Relaxed structures: I4/mmm In(101) on Cmcm CrB(010)

7 cells of In(101) on 8 of CrB(010), with [10-1] along [001]; the film is strained by +0.6% and +0.4% in the plane and −0.7% along its normal. The learned potential PET-MAD placed the film on the substrate, for up to three pairs of terminations. DFT then relaxed up to 6 Å on each side of the interface, with the rest of the substrate held and the rest of the film rigid, and the same atoms of each slab alone.

The strained slab of I4/mmm In(101) alone (In35), relaxed in r2SCAN+rVV10:
35
Lattice="-5.7972 0 0 -2.8986 -11.6187 0 0 0 24" pbc="T T F"
In -5.644 -10.565 6.713
In -2.745 -8.898 6.71
In -5.633 -7.247 6.716
In -2.727 -5.578 6.711
In -5.625 -3.924 6.719
In -2.73 -2.26 6.715
In -5.641 -0.596 6.712
In -3.728 -10.577 9.396
In -6.633 -8.921 9.391
In -3.727 -7.256 9.393
In -6.62 -5.602 9.394
In -3.712 -3.937 9.396
In -0.812 -2.279 9.392
In -3.72 -0.619 9.391
In -7.578 -10.565 11.988
In -4.679 -8.906 11.988
In -7.578 -7.246 11.988
In -4.679 -5.586 11.988
In -1.78 -3.926 11.988
In -4.679 -2.266 11.988
In -1.78 -0.607 11.988
In -5.667 -10.573 14.596
In -2.769 -8.913 14.596
In -5.667 -7.253 14.596
In -2.769 -5.593 14.596
In -5.668 -3.933 14.596
In -2.769 -2.273 14.596
In -5.667 -0.614 14.596
In -3.754 -10.564 17.29
In -6.653 -8.904 17.29
In -3.754 -7.244 17.29
In -6.653 -5.584 17.29
In -3.754 -3.925 17.29
In -0.856 -2.265 17.29
In -3.754 -0.605 17.29

The interface (B48Cr48In35), relaxed in r2SCAN+rVV10:
131
Lattice="-5.7972 0 0 -2.8986 -11.6187 0 0 0 36" pbc="T T F"
B -6.52 -8.714 6.523
B -3.621 -8.714 6.523
B -6.52 -5.809 6.523
B -3.621 -5.809 6.523
B -6.52 -2.905 6.523
B -3.621 -2.905 6.523
B -3.621 0 6.523
B -0.722 0 6.523
Cr -7.969 -10.166 6.874
Cr -5.07 -10.166 6.874
Cr -5.07 -7.262 6.874
Cr -2.172 -7.262 6.874
Cr -5.07 -4.357 6.874
Cr -2.172 -4.357 6.874
Cr -5.07 -1.452 6.874
Cr -2.172 -1.452 6.874
Cr -6.522 -8.716 8.6
Cr -3.623 -8.716 8.6
Cr -6.522 -5.811 8.6
Cr -3.623 -5.811 8.6
Cr -3.623 -2.906 8.6
Cr -0.725 -2.906 8.6
Cr -3.623 -0.002 8.6
Cr -0.725 -0.002 8.6
B -7.971 -10.168 9.151
B -5.073 -10.168 9.151
B -5.073 -7.263 9.151
B -2.174 -7.263 9.151
B -5.073 -4.358 9.151
B -2.174 -4.358 9.151
B -5.073 -1.454 9.151
B -2.174 -1.454 9.151
B -6.522 -10.167 10.209
B -3.624 -10.167 10.209
B -6.522 -7.262 10.209
B -3.624 -7.262 10.209
B -6.522 -4.357 10.209
B -3.624 -4.357 10.209
B -3.624 -1.453 10.209
B -0.725 -1.453 10.209
Cr -5.073 -8.714 10.826
Cr -2.174 -8.714 10.826
Cr -5.073 -5.809 10.826
Cr -2.174 -5.809 10.826
Cr -5.073 -2.905 10.826
Cr -2.174 -2.905 10.826
Cr -5.073 0 10.826
Cr -2.174 0 10.826
Cr -6.522 -10.163 12.449
Cr -3.624 -4.358 12.449
Cr -3.624 -1.451 12.445
Cr -0.723 -1.45 12.448
Cr -3.623 -10.164 12.451
Cr -6.521 -7.26 12.451
Cr -3.624 -7.261 12.451
Cr -6.521 -4.356 12.45
B -7.971 -11.616 13.078
B -5.073 -11.614 13.077
B -5.073 -8.712 13.082
B -2.174 -8.712 13.082
B -5.072 -5.809 13.082
B -2.174 -5.809 13.081
B -5.072 -2.905 13.078
B -2.174 -2.905 13.076
B -6.522 -11.616 14.109
B -3.623 -11.616 14.109
B -6.522 -8.711 14.113
B -3.623 -8.713 14.112
B -6.521 -5.807 14.111
B -3.623 -5.809 14.113
B -3.623 -2.904 14.107
B -0.724 -2.902 14.107
Cr -7.968 -10.164 14.693
Cr -5.077 -10.164 14.695
Cr -5.073 -7.26 14.699
Cr -2.174 -7.26 14.696
Cr -5.069 -4.356 14.695
Cr -2.177 -4.355 14.69
Cr -5.063 -1.45 14.688
Cr -2.183 -1.449 14.681
Cr -6.522 -8.722 16.418
Cr -3.623 -8.707 16.399
Cr -6.519 -5.803 16.393
Cr -3.62 -5.792 16.414
Cr -6.517 -2.895 16.37
Cr -3.62 -2.888 16.413
Cr -3.625 -0.016 16.418
Cr -0.723 -0.001 16.381
B -7.981 -10.172 16.8
B -5.064 -10.171 16.804
B -5.072 -7.255 16.81
B -2.173 -7.256 16.8
B -5.08 -4.344 16.811
B -2.162 -4.343 16.797
B -5.099 -1.451 16.805
B -2.143 -1.451 16.776
In -3.649 -10.745 18.938
In -6.552 -9.977 18.913
In -3.633 -7.58 18.936
In -6.532 -6.905 18.914
In -3.609 -4.502 18.922
In -6.505 -3.671 18.946
In -3.538 -1.428 18.87
In -5.065 -9.263 21.639
In -5.093 -5.904 21.586
In -5.045 -2.532 21.571
In -2.067 -0.967 21.554
In -7.948 -10.873 21.689
In -2.177 -7.552 21.721
In -2.171 -4.252 21.73
In -6.461 -10.949 24.456
In -3.562 -9.289 24.456
In -6.461 -7.629 24.456
In -3.562 -5.97 24.456
In -6.461 -4.31 24.456
In -3.562 -2.65 24.456
In -0.664 -0.99 24.456
In -4.551 -10.956 27.064
In -7.449 -9.296 27.064
In -4.551 -7.636 27.064
In -1.652 -5.977 27.064
In -4.551 -4.317 27.064
In -1.652 -2.657 27.064
In -4.551 -0.997 27.064
In -8.435 -10.947 29.758
In -5.536 -9.287 29.758
In -2.638 -7.628 29.758
In -5.536 -5.968 29.758
In -2.638 -4.308 29.758
In -5.536 -2.648 29.758
In -2.638 -0.988 29.758
